Relaxed surfaces of Ti2SiAsTe2 (P-4m2)

Miller indices refer to the conventional cell with roughly a = 3.6 Å, c = 10.0 Å. A slab's termination, or an adsorbate's site, needn't be the most stable one. Unless it was free, the lattice is the bulk crystal's, which may come from another functional.

A (001) slab with H added as an adsorbate (As2HSi2Te4Ti4), relaxed in RPBE with the first 8 atoms held:
13
Lattice="3.605 3.605 0 -3.605 3.605 0 0 0 21.3392" pbc="T T F"
Te 0 1.803 6.059
Te 0 5.408 6.059
Ti -1.803 3.605 7.433
Ti 1.803 3.605 7.433
Si 0 0 9.42
As -1.803 1.803 9.42
As 1.803 1.803 9.42
Si 0 3.605 9.42
Ti 0 1.803 11.437
Ti 0 5.408 11.462
Te -1.803 3.605 12.79
Te 1.803 3.605 12.79
H 0 1.803 13.187

A (001) slab with H added as an adsorbate (As2HSi2Te4Ti4), relaxed in RPBE with the first 8 atoms held:
13
Lattice="3.605 3.605 0 -3.605 3.605 0 0 0 21.3392" pbc="T T F"
Te 0 1.803 6.059
Te 0 5.408 6.059
Ti -1.803 3.605 7.433
Ti 1.803 3.605 7.433
Si 0 0 9.42
As -1.803 1.803 9.42
As 1.803 1.803 9.42
Si 0 3.605 9.42
H 3.574 3.605 11.022
Ti 0.003 1.869 11.447
Ti 0.003 5.341 11.447
Te -1.782 3.605 12.884
Te 1.784 3.605 12.889
